Relaxed crystal structures

PrNiBi (F-43m), relaxed in r2SCAN:
{"group": "F-43m", "cell": {"a": 6.638}, "sites": [["Pr", "4a", 0, 0, 0], ["Ni", "4c", 0.25, 0.25, 0.25], ["Bi", "4b", 0.5, 0.5, 0.5]]}
